Relaxed structures from a DFT study of P substituting for Ti at the coincidence interface of C54 TiSi2(001) with Ti-terminated TiN(111)

They can include metastable forms and reference structures, such as a clean host or a free molecule. Learned potentials proposed many of the starting structures, and made any amorphous part.

A slab (N57PSi84Ti117, net moment 9.8 μB), relaxed in r2SCAN with the first 59 atoms held:
259
Lattice="11.873 4.1324 0 2.3153 12.3972 0 0 0 33.44" pbc="T T F"
N 5.993 2.881 12.629
N 10.833 10.036 12.637
N 9.554 12.662 12.638
N 11.152 15.067 12.637
N 1.489 0.721 12.671
N 3.136 3.07 12.661
N 10.489 5.062 12.72
N 7.623 5.269 12.656
N 4.684 5.479 12.679
N 1.853 5.725 12.714
N 12.097 7.457 12.729
N 9.222 7.666 12.7
N 6.315 7.886 12.724
N 3.45 8.088 12.681
N 7.937 10.29 12.687
N 5.061 10.464 12.736
N 2.166 10.709 12.698
N 12.441 12.46 12.67
N 6.671 12.865 12.661
Ti 6.109 4.567 13.722
Ti 10.93 11.698 13.731
Ti 4.564 2.109 13.843
Ti 7.717 6.919 13.849
Ti 9.324 9.356 13.83
Ti 5.141 12.143 13.834
Ti 1.655 2.391 13.873
Ti 8.968 4.285 13.901
Ti 3.227 4.673 13.916
Ti 4.81 7.104 13.888
Ti 1.941 7.447 13.91
Ti 12.232 9.164 13.885
Ti 3.497 9.743 13.884
Ti 8.077 11.992 13.892
Ti 2.341 12.381 13.874
Ti 12.467 14.15 13.855
Ti 9.672 14.332 13.866
Ti 10.572 6.721 13.986
Ti 6.492 9.552 13.988
Si 6.182 6.657 16.047
Si 10.833 9.557 16.049
Si 13.532 13.508 16.039
Si 8.488 13.602 16.032
Si 1.203 1.204 16.094
Si 3.486 2.709 16.054
Si 8.522 5.519 16.061
Si 8.543 10.79 16.062
Si 3.856 11.013 16.078
Si 10.798 15.091 16.07
Ti 6.071 3.892 16.218
Si 3.765 5.577 16.19
Si 1.316 6.602 16.196
Ti 10.915 12.4 16.217
Ti 1.279 3.96 16.28
Ti 10.782 3.991 16.3
Ti 3.899 8.213 16.301
Ti 8.494 8.15 16.286
Ti 6.212 12.269 16.264
Si 6.184 9.599 16.443
Si 10.831 6.714 16.457
Ti 4.488 2.155 6.504
Ti 1.608 2.373 6.51
Ti 8.99 4.333 6.506
Ti 6.106 4.551 6.503
Ti 3.222 4.767 6.507
Ti 10.603 6.722 6.513
Ti 7.722 6.941 6.51
Ti 4.84 7.161 6.512
Ti 1.958 7.377 6.51
Ti 12.215 9.114 6.511
Ti 9.335 9.328 6.511
Ti 6.455 9.549 6.514
Ti 3.575 9.77 6.515
Ti 10.95 11.723 6.502
Ti 8.069 11.939 6.505
Ti 5.189 12.158 6.512
Ti 2.312 12.38 6.511
Ti 12.569 14.12 6.505
Ti 9.687 14.336 6.499
N 2.988 1.429 7.669
N 7.487 3.607 7.662
N 4.602 3.824 7.662
N 1.723 4.041 7.671
N 11.983 5.781 7.675
N 9.105 5.998 7.674
N 6.219 6.217 7.67
N 3.337 6.436 7.67
N 10.717 8.387 7.674
N 7.835 8.604 7.674
N 4.955 8.823 7.676
N 2.077 9.044 7.672
N 12.332 10.782 7.669
N 9.449 10.995 7.667
N 6.569 11.213 7.671
N 3.691 11.435 7.677
N 11.066 13.393 7.661
N 8.183 13.608 7.662
N 12.685 15.787 7.67
Ti 1.488 0.704 8.904
Ti 5.984 2.88 8.884
Ti 3.102 3.097 8.897
Ti 10.485 5.057 8.91
Ti 7.602 5.276 8.893
Ti 4.717 5.49 8.892
Ti 1.841 5.707 8.904
Ti 12.099 7.447 8.909
Ti 9.216 7.665 8.908
Ti 6.334 7.882 8.91
Ti 3.455 8.1 8.91
Ti 10.832 10.054 8.895
Ti 7.947 10.27 8.903
Ti 5.069 10.488 8.909
Ti 2.19 10.711 8.903
Ti 12.447 12.45 8.89
Ti 9.565 12.665 8.885
Ti 6.682 12.879 8.895
Ti 11.183 15.062 8.893
N 4.486 2.151 10.164
N 1.604 2.374 10.187
N 8.989 4.336 10.173
N 6.1 4.553 10.16
N 3.214 4.766 10.177
N 10.604 6.72 10.19
N 7.723 6.94 10.186
N 4.831 7.161 10.185
N 1.955 7.378 10.178
N 12.216 9.111 10.184
N 9.33 9.321 10.183
N 6.448 9.542 10.194
N 3.571 9.765 10.191
N 10.947 11.72 10.165
N 8.058 11.936 10.171
N 5.184 12.153 10.183
N 12.565 14.125 10.172
N 9.678 14.332 10.156
N 14.18 16.515 10.19
Ti 7.493 3.609 11.425
Ti 4.593 3.826 11.432
Ti 6.208 6.224 11.443
Ti 12.336 10.778 11.444
Ti 9.438 10.984 11.431
Ti 11.062 13.396 11.428
Ti 8.186 13.605 11.437
Ti 2.983 1.427 11.451
Ti 1.724 4.044 11.482
Ti 11.985 5.788 11.489
Ti 9.107 5.997 11.475
Ti 3.337 6.426 11.472
Ti 10.722 8.378 11.473
Ti 7.82 8.6 11.484
Ti 4.952 8.828 11.498
Ti 2.057 9.044 11.457
Ti 6.563 11.204 11.478
Ti 3.681 11.436 11.461
Ti 12.684 15.79 11.474
Ti 4.931 1.944 18.234
Ti 12.069 14.346 18.236
Si 2.593 3.358 18.334
Si 7.371 3.352 18.297
Si 4.876 4.69 18.315
Ti 7.313 6.076 18.324
Si 2.536 8.787 18.34
Ti 9.691 10.208 18.312
Si 2.576 11.588 18.323
Si 12.119 11.601 18.307
Si 9.621 12.949 18.288
Si 4.859 12.96 18.299
Si 9.639 4.727 18.386
Ti 2.559 6.074 18.39
Ti 12.093 6.056 18.421
Si 4.995 7.452 18.416
Si 9.686 7.474 18.43
Si 7.308 8.802 18.427
Si 12.009 8.817 18.392
Ti 4.899 10.22 18.409
Si 7.351 11.555 18.357
Si 4.99 3.323 20.44
Si 9.723 11.619 20.45
Si 7.244 12.962 20.428
Si 12.012 12.967 20.43
Ti 9.651 14.342 20.444
Si 0.157 0.522 20.501
Ti 2.56 1.946 20.465
Si 2.537 4.676 20.502
Si 7.265 4.668 20.493
Ti 4.94 6.048 20.515
Ti 9.675 6.077 20.528
Si 7.347 7.447 20.542
Si 2.603 7.465 20.504
Si 12.088 7.481 20.507
Si 4.916 8.8 20.523
Si 9.647 8.84 20.512
Ti 2.554 10.201 20.476
Ti 7.313 10.214 20.514
Ti 12.067 10.23 20.488
Si 4.953 11.629 20.489
Si 12.049 15.726 20.456
Si 1.36 2.625 22.621
Si 6.129 2.638 22.59
Ti 3.788 4.025 22.622
Ti 8.536 4.038 22.634
Si 1.417 5.388 22.616
Si 10.916 5.41 22.604
Si 3.72 6.749 22.637
Ti 10.865 8.141 22.627
Si 3.755 9.518 22.624
Si 6.064 10.885 22.587
Si 10.818 10.883 22.584
Ti 3.715 12.277 22.608
Ti 8.467 12.274 22.572
Ti 13.225 12.274 22.598
Si 10.87 13.647 22.562
Si 6.126 13.672 22.555
Si 13.187 15.018 22.57
Si 6.206 5.418 22.658
Si 8.456 6.739 22.696
Ti 6.109 8.113 22.678
Si 8.511 9.521 22.653
Si 1.431 1.255 24.743
Si 3.746 2.592 24.704
Ti 10.881 4.008 24.696
Si 1.346 6.745 24.73
Si 10.886 6.724 24.723
Si 10.879 9.537 24.728
Si 6.067 9.578 24.739
Si 3.661 10.898 24.74
Si 8.42 10.926 24.739
Ti 6.085 12.294 24.677
Ti 10.854 12.256 24.729
Si 8.523 13.663 24.694
Si 13.252 13.668 24.718
Si 10.864 14.983 24.692
Ti 1.379 4 24.788
Ti 6.12 3.97 24.797
Si 3.82 5.417 24.791
Ti 3.748 8.143 24.787
Si 6.206 6.711 24.936
Ti 8.513 8.183 24.852
Si 8.423 5.416 24.971
Ti 5.03 1.941 26.818
Si 7.567 3.23 26.775
Si 9.952 7.377 26.84
Si 2.445 8.889 26.828
Ti 9.604 10.167 26.832
Si 2.517 11.652 26.845
Si 9.559 12.919 26.833
Si 2.708 3.145 26.854
Si 4.709 4.541 26.935
Si 9.806 4.629 26.942
Ti 2.524 6.086 26.883
Ti 12.14 6.099 26.869
Si 5.142 7.665 26.948
Si 11.926 8.952 26.857
Si 7.124 9.179 26.886
Ti 4.844 10.317 26.883
Si 12.132 11.568 26.856
Si 7.22 11.687 26.894
Si 4.967 12.973 26.867
Ti 12.039 14.304 26.868
P 4.55 6.135 28.454

A slab (N57Si84Ti118, net moment 10.6 μB), relaxed in r2SCAN with the first 59 atoms held:
259
Lattice="11.873 4.1324 0 2.3153 12.3972 0 0 0 33.44" pbc="T T F"
N 5.993 2.881 12.629
N 10.833 10.036 12.637
N 9.554 12.662 12.638
N 11.152 15.067 12.637
N 1.489 0.721 12.671
N 3.136 3.07 12.661
N 10.489 5.062 12.72
N 7.623 5.269 12.656
N 4.684 5.479 12.679
N 1.853 5.725 12.714
N 12.097 7.457 12.729
N 9.222 7.666 12.7
N 6.315 7.886 12.724
N 3.45 8.088 12.681
N 7.937 10.29 12.687
N 5.061 10.464 12.736
N 2.166 10.709 12.698
N 12.441 12.46 12.67
N 6.671 12.865 12.661
Ti 6.109 4.567 13.722
Ti 10.93 11.698 13.731
Ti 4.564 2.109 13.843
Ti 7.717 6.919 13.849
Ti 9.324 9.356 13.83
Ti 5.141 12.143 13.834
Ti 1.655 2.391 13.873
Ti 8.968 4.285 13.901
Ti 3.227 4.673 13.916
Ti 4.81 7.104 13.888
Ti 1.941 7.447 13.91
Ti 12.232 9.164 13.885
Ti 3.497 9.743 13.884
Ti 8.077 11.992 13.892
Ti 2.341 12.381 13.874
Ti 12.467 14.15 13.855
Ti 9.672 14.332 13.866
Ti 10.572 6.721 13.986
Ti 6.492 9.552 13.988
Si 6.182 6.657 16.047
Si 10.833 9.557 16.049
Si 13.532 13.508 16.039
Si 8.488 13.602 16.032
Si 1.203 1.204 16.094
Si 3.486 2.709 16.054
Si 8.522 5.519 16.061
Si 8.543 10.79 16.062
Si 3.856 11.013 16.078
Si 10.798 15.091 16.07
Ti 6.071 3.892 16.218
Si 3.765 5.577 16.19
Si 1.316 6.602 16.196
Ti 10.915 12.4 16.217
Ti 1.279 3.96 16.28
Ti 10.782 3.991 16.3
Ti 3.899 8.213 16.301
Ti 8.494 8.15 16.286
Ti 6.212 12.269 16.264
Si 6.184 9.599 16.443
Si 10.831 6.714 16.457
Ti 4.488 2.155 6.504
Ti 1.608 2.373 6.511
Ti 8.991 4.333 6.507
Ti 6.106 4.551 6.503
Ti 3.222 4.767 6.507
Ti 10.603 6.722 6.513
Ti 7.722 6.941 6.51
Ti 4.84 7.161 6.512
Ti 1.958 7.377 6.51
Ti 12.215 9.114 6.511
Ti 9.335 9.328 6.511
Ti 6.455 9.548 6.514
Ti 3.575 9.77 6.515
Ti 10.95 11.723 6.502
Ti 8.069 11.939 6.505
Ti 5.189 12.158 6.512
Ti 2.312 12.38 6.511
Ti 12.569 14.12 6.505
Ti 9.687 14.336 6.499
N 2.988 1.429 7.669
N 7.487 3.607 7.662
N 4.602 3.824 7.663
N 1.723 4.041 7.671
N 11.983 5.781 7.675
N 9.105 5.998 7.674
N 6.219 6.217 7.67
N 3.337 6.436 7.67
N 10.717 8.386 7.674
N 7.835 8.604 7.674
N 4.955 8.823 7.676
N 2.077 9.044 7.672
N 12.332 10.782 7.669
N 9.449 10.995 7.667
N 6.569 11.213 7.671
N 3.691 11.435 7.677
N 11.066 13.393 7.661
N 8.183 13.608 7.662
N 12.685 15.787 7.67
Ti 1.488 0.704 8.904
Ti 5.984 2.88 8.884
Ti 3.102 3.097 8.897
Ti 10.485 5.057 8.91
Ti 7.602 5.276 8.893
Ti 4.717 5.49 8.892
Ti 1.841 5.707 8.904
Ti 12.099 7.447 8.909
Ti 9.216 7.665 8.908
Ti 6.334 7.882 8.91
Ti 3.455 8.1 8.91
Ti 10.832 10.054 8.895
Ti 7.947 10.27 8.903
Ti 5.069 10.488 8.909
Ti 2.19 10.711 8.903
Ti 12.447 12.45 8.89
Ti 9.564 12.664 8.885
Ti 6.682 12.879 8.895
Ti 11.183 15.062 8.893
N 4.486 2.15 10.164
N 1.604 2.374 10.188
N 8.989 4.336 10.173
N 6.1 4.553 10.16
N 3.214 4.766 10.177
N 10.604 6.72 10.19
N 7.723 6.94 10.186
N 4.831 7.161 10.185
N 1.955 7.378 10.178
N 12.216 9.111 10.184
N 9.33 9.321 10.183
N 6.448 9.542 10.194
N 3.571 9.765 10.191
N 10.947 11.72 10.165
N 8.058 11.936 10.171
N 5.184 12.153 10.183
N 12.565 14.125 10.172
N 9.678 14.332 10.156
N 14.18 16.515 10.19
Ti 7.493 3.609 11.425
Ti 4.593 3.826 11.432
Ti 6.208 6.224 11.443
Ti 12.336 10.777 11.444
Ti 9.438 10.984 11.431
Ti 11.062 13.397 11.428
Ti 8.186 13.605 11.437
Ti 2.983 1.427 11.451
Ti 1.724 4.044 11.482
Ti 11.985 5.787 11.489
Ti 9.107 5.997 11.475
Ti 3.337 6.426 11.472
Ti 10.722 8.378 11.473
Ti 7.82 8.6 11.484
Ti 4.952 8.829 11.498
Ti 2.057 9.044 11.457
Ti 6.563 11.204 11.478
Ti 3.681 11.436 11.461
Ti 12.684 15.79 11.473
Ti 4.932 1.941 18.237
Ti 12.068 14.343 18.235
Si 7.369 3.346 18.29
Si 2.594 3.356 18.337
Si 4.874 4.689 18.311
Ti 7.313 6.076 18.32
Si 2.537 8.793 18.338
Ti 9.692 10.208 18.314
Si 2.577 11.588 18.323
Si 12.117 11.6 18.307
Si 9.621 12.947 18.287
Si 4.859 12.963 18.304
Si 9.643 4.727 18.38
Ti 2.558 6.074 18.39
Ti 12.095 6.057 18.424
Si 4.995 7.457 18.408
Si 9.687 7.474 18.43
Si 7.312 8.811 18.423
Si 12.01 8.814 18.393
Ti 4.899 10.228 18.409
Si 7.353 11.556 18.36
Si 4.992 3.322 20.437
Si 7.246 12.959 20.439
Si 12.008 12.964 20.43
Ti 9.651 14.344 20.438
Si 12.062 15.721 20.442
Si 0.169 0.52 20.509
Ti 2.569 1.948 20.477
Si 2.532 4.681 20.504
Si 7.273 4.666 20.468
Ti 4.937 6.053 20.504
Ti 9.685 6.071 20.526
Si 7.341 7.446 20.517
Si 2.593 7.468 20.5
Si 12.095 7.478 20.514
Si 4.904 8.807 20.511
Si 9.655 8.839 20.515
Ti 2.556 10.201 20.478
Ti 7.312 10.212 20.518
Ti 12.066 10.228 20.489
Si 4.957 11.633 20.499
Si 9.722 11.623 20.454
Si 1.369 2.632 22.645
Si 6.121 2.625 22.595
Ti 3.777 4.01 22.605
Ti 8.534 4.015 22.595
Si 1.412 5.393 22.632
Si 6.184 5.39 22.612
Si 10.942 5.408 22.603
Si 3.707 6.763 22.62
Ti 6.118 8.136 22.632
Ti 10.876 8.144 22.63
Si 3.759 9.523 22.637
Si 6.06 10.881 22.599
Si 10.816 10.878 22.578
Ti 3.723 12.276 22.63
Ti 8.472 12.274 22.591
Ti 13.216 12.274 22.599
Si 6.133 13.666 22.573
Si 10.876 13.662 22.556
Si 13.19 15.025 22.575
Si 8.47 6.759 22.655
Si 8.517 9.517 22.656
Si 3.797 2.598 24.717
Ti 10.92 4.017 24.716
Si 3.773 5.398 24.739
Si 10.91 6.736 24.746
Si 6.087 9.556 24.742
Si 10.848 9.554 24.736
Ti 6.098 12.278 24.712
Ti 10.839 12.27 24.699
Si 8.537 13.662 24.737
Si 13.234 13.692 24.714
Si 10.831 14.989 24.707
Si 1.473 1.256 24.773
Ti 1.393 4.021 24.838
Ti 6.157 4.013 24.788
Si 8.585 5.37 24.761
Si 6.115 6.74 24.751
Si 1.3 6.779 24.753
Ti 3.725 8.13 24.813
Si 3.665 10.888 24.771
Si 8.41 10.908 24.757
Ti 8.491 8.135 24.852
Si 7.513 3.311 26.827
Ti 2.511 6.077 26.831
Ti 7.38 6.069 26.846
Si 2.353 8.854 26.837
Ti 5.055 1.961 26.871
Si 2.789 3.193 26.858
Si 9.764 4.653 26.919
Si 4.797 4.763 26.89
Ti 12.173 6.096 26.878
Si 9.899 7.333 26.884
Si 5.1 7.366 26.898
Si 7.097 8.953 26.879
Si 11.866 8.966 26.88
Ti 4.836 10.197 26.892
Ti 9.584 10.192 26.864
Si 11.983 11.63 26.914
Si 2.5 11.657 26.908
Si 7.229 11.662 26.92
Si 4.99 12.893 26.932
Si 9.686 12.892 26.881
Ti 12.026 14.34 26.893

A slab (N57PSi84Ti117, net moment 9.9 μB), relaxed in r2SCAN with the first 59 atoms held:
259
Lattice="11.873 4.1324 0 2.3153 12.3972 0 0 0 33.44" pbc="T T F"
N 5.993 2.881 12.629
N 10.833 10.036 12.637
N 9.554 12.662 12.638
N 11.152 15.067 12.637
N 1.489 0.721 12.671
N 3.136 3.07 12.661
N 10.489 5.062 12.72
N 7.623 5.269 12.656
N 4.684 5.479 12.679
N 1.853 5.725 12.714
N 12.097 7.457 12.729
N 9.222 7.666 12.7
N 6.315 7.886 12.724
N 3.45 8.088 12.681
N 7.937 10.29 12.687
N 5.061 10.464 12.736
N 2.166 10.709 12.698
N 12.441 12.46 12.67
N 6.671 12.865 12.661
Ti 6.109 4.567 13.722
Ti 10.93 11.698 13.731
Ti 4.564 2.109 13.843
Ti 7.717 6.919 13.849
Ti 9.324 9.356 13.83
Ti 5.141 12.143 13.834
Ti 1.655 2.391 13.873
Ti 8.968 4.285 13.901
Ti 3.227 4.673 13.916
Ti 4.81 7.104 13.888
Ti 1.941 7.447 13.91
Ti 12.232 9.164 13.885
Ti 3.497 9.743 13.884
Ti 8.077 11.992 13.892
Ti 2.341 12.381 13.874
Ti 12.467 14.15 13.855
Ti 9.672 14.332 13.866
Ti 10.572 6.721 13.986
Ti 6.492 9.552 13.988
Si 6.182 6.657 16.047
Si 10.833 9.557 16.049
Si 13.532 13.508 16.039
Si 8.488 13.602 16.032
Si 1.203 1.204 16.094
Si 3.486 2.709 16.054
Si 8.522 5.519 16.061
Si 8.543 10.79 16.062
Si 3.856 11.013 16.078
Si 10.798 15.091 16.07
Ti 6.071 3.892 16.218
Si 3.765 5.577 16.19
Si 1.316 6.602 16.196
Ti 10.915 12.4 16.217
Ti 1.279 3.96 16.28
Ti 10.782 3.991 16.3
Ti 3.899 8.213 16.301
Ti 8.494 8.15 16.286
Ti 6.212 12.269 16.264
Si 6.184 9.599 16.443
Si 10.831 6.714 16.457
Ti 4.488 2.155 6.504
Ti 1.608 2.373 6.51
Ti 8.99 4.333 6.506
Ti 6.106 4.551 6.503
Ti 3.222 4.767 6.507
Ti 10.603 6.722 6.513
Ti 7.722 6.941 6.51
Ti 4.84 7.161 6.512
Ti 1.958 7.377 6.51
Ti 12.215 9.114 6.511
Ti 9.335 9.328 6.511
Ti 6.455 9.549 6.514
Ti 3.575 9.77 6.515
Ti 10.95 11.723 6.502
Ti 8.069 11.939 6.505
Ti 5.189 12.158 6.512
Ti 2.312 12.38 6.511
Ti 12.569 14.12 6.505
Ti 9.687 14.336 6.499
N 2.988 1.429 7.669
N 7.487 3.607 7.662
N 4.602 3.824 7.662
N 1.723 4.041 7.671
N 11.983 5.781 7.675
N 9.105 5.998 7.674
N 6.219 6.217 7.67
N 3.337 6.436 7.67
N 10.717 8.386 7.674
N 7.835 8.604 7.674
N 4.955 8.823 7.676
N 2.077 9.044 7.672
N 12.332 10.782 7.669
N 9.449 10.995 7.667
N 6.569 11.213 7.671
N 3.691 11.435 7.677
N 11.066 13.393 7.661
N 8.183 13.608 7.662
N 12.685 15.787 7.67
Ti 1.488 0.704 8.904
Ti 5.984 2.88 8.884
Ti 3.102 3.097 8.897
Ti 10.485 5.057 8.91
Ti 7.602 5.276 8.893
Ti 4.717 5.491 8.892
Ti 1.841 5.707 8.904
Ti 12.099 7.447 8.909
Ti 9.216 7.665 8.908
Ti 6.334 7.882 8.91
Ti 3.455 8.1 8.91
Ti 10.832 10.054 8.895
Ti 7.947 10.27 8.903
Ti 5.069 10.488 8.909
Ti 2.19 10.711 8.903
Ti 12.447 12.45 8.89
Ti 9.564 12.664 8.885
Ti 6.682 12.879 8.895
Ti 11.183 15.062 8.893
N 4.486 2.15 10.164
N 1.604 2.374 10.187
N 8.989 4.336 10.173
N 6.1 4.553 10.16
N 3.214 4.766 10.177
N 10.604 6.72 10.19
N 7.723 6.94 10.186
N 4.831 7.161 10.185
N 1.955 7.378 10.178
N 12.216 9.111 10.184
N 9.331 9.321 10.183
N 6.448 9.542 10.194
N 3.571 9.765 10.191
N 10.947 11.72 10.165
N 8.058 11.936 10.171
N 5.184 12.153 10.183
N 12.565 14.125 10.172
N 9.678 14.332 10.156
N 14.18 16.515 10.19
Ti 7.493 3.609 11.425
Ti 4.593 3.827 11.432
Ti 6.208 6.224 11.443
Ti 12.336 10.777 11.443
Ti 9.438 10.984 11.431
Ti 11.062 13.397 11.428
Ti 8.186 13.605 11.437
Ti 2.983 1.427 11.451
Ti 1.724 4.044 11.482
Ti 11.985 5.788 11.489
Ti 9.107 5.997 11.475
Ti 3.337 6.426 11.472
Ti 10.723 8.378 11.473
Ti 7.82 8.6 11.484
Ti 4.952 8.828 11.498
Ti 2.057 9.044 11.457
Ti 6.563 11.204 11.478
Ti 3.681 11.436 11.461
Ti 12.684 15.79 11.473
Ti 4.931 1.942 18.229
Ti 12.068 14.337 18.24
Si 7.369 3.34 18.287
Si 2.595 3.365 18.342
Si 4.875 4.691 18.305
Ti 7.315 6.076 18.312
Si 2.534 8.793 18.345
Ti 9.693 10.208 18.314
Si 2.576 11.59 18.332
Si 12.121 11.597 18.317
Si 9.62 12.94 18.291
Si 4.858 12.967 18.302
Si 9.642 4.719 18.385
Ti 2.562 6.077 18.394
Ti 12.093 6.058 18.431
Si 4.997 7.462 18.398
Si 9.689 7.472 18.432
Si 7.317 8.815 18.417
Si 12.013 8.818 18.402
Ti 4.899 10.232 18.406
Si 7.357 11.558 18.354
Si 4.98 3.325 20.427
Si 7.278 4.664 20.449
Si 7.245 12.961 20.426
Ti 9.662 14.338 20.437
Si 0.162 0.52 20.524
Ti 2.562 1.95 20.475
Si 2.524 4.681 20.515
Ti 4.927 6.058 20.484
Ti 9.693 6.064 20.528
Si 7.334 7.448 20.495
Si 2.594 7.476 20.518
Si 12.103 7.485 20.526
Si 4.898 8.812 20.502
Si 9.661 8.837 20.517
Ti 2.55 10.204 20.494
Ti 7.313 10.218 20.505
Ti 12.066 10.226 20.509
Si 4.944 11.635 20.499
Si 9.738 11.617 20.462
Si 12.009 12.956 20.456
Si 12.069 15.713 20.451
Si 6.114 2.616 22.551
Ti 3.789 4.022 22.615
Ti 8.511 4.007 22.579
Si 6.17 5.394 22.567
Si 10.937 5.4 22.649
Si 3.697 6.735 22.632
Si 8.466 6.768 22.613
Ti 6.11 8.133 22.614
Ti 10.886 8.138 22.647
Si 3.749 9.509 22.632
Si 8.521 9.544 22.625
Si 6.061 10.886 22.582
Si 10.848 10.887 22.638
Ti 3.728 12.285 22.644
Ti 8.471 12.275 22.576
Ti 13.211 12.253 22.648
Si 6.126 13.667 22.558
Si 10.87 13.661 22.594
Si 13.187 15.036 22.612
Si 1.364 2.62 22.66
Si 1.41 5.395 22.68
Si 3.729 2.582 24.714
Ti 6.12 3.999 24.688
Si 8.508 5.405 24.701
Si 6.077 6.7 24.702
Si 6.135 9.537 24.715
Si 10.735 9.511 24.722
Si 3.708 10.869 24.744
Ti 6.108 12.277 24.69
Si 8.517 13.681 24.693
Si 13.178 13.68 24.72
Si 10.783 15.036 24.726
Si 1.473 1.274 24.824
Ti 1.384 3.977 24.843
Ti 10.897 4.017 24.805
Si 1.585 6.695 24.817
Si 10.831 6.748 24.812
Ti 8.487 8.146 24.765
Ti 3.766 8.153 24.817
Si 8.425 10.93 24.751
Ti 10.862 12.297 24.775
Si 3.736 5.405 24.9
Si 12.135 9.903 26.588
Si 3.187 3.738 26.777
Si 9.524 4.853 26.829
Ti 7.352 6.167 26.843
Si 5.208 7.473 26.818
Si 7.226 8.938 26.826
Si 2.426 9.199 26.799
Ti 4.933 10.178 26.846
Ti 5.009 1.945 26.856
Si 7.37 3.392 26.866
Ti 12.006 5.945 26.924
Si 9.82 7.494 26.923
Ti 9.586 10.226 26.882
Si 2.811 11.642 26.923
Si 7.235 11.643 26.884
Si 9.506 12.959 26.858
Ti 12.025 14.454 26.856
Si 5.046 12.929 26.951
Si 5.322 4.661 27.066
Si 11.564 12.035 27.441
P 1.176 3.968 27.633
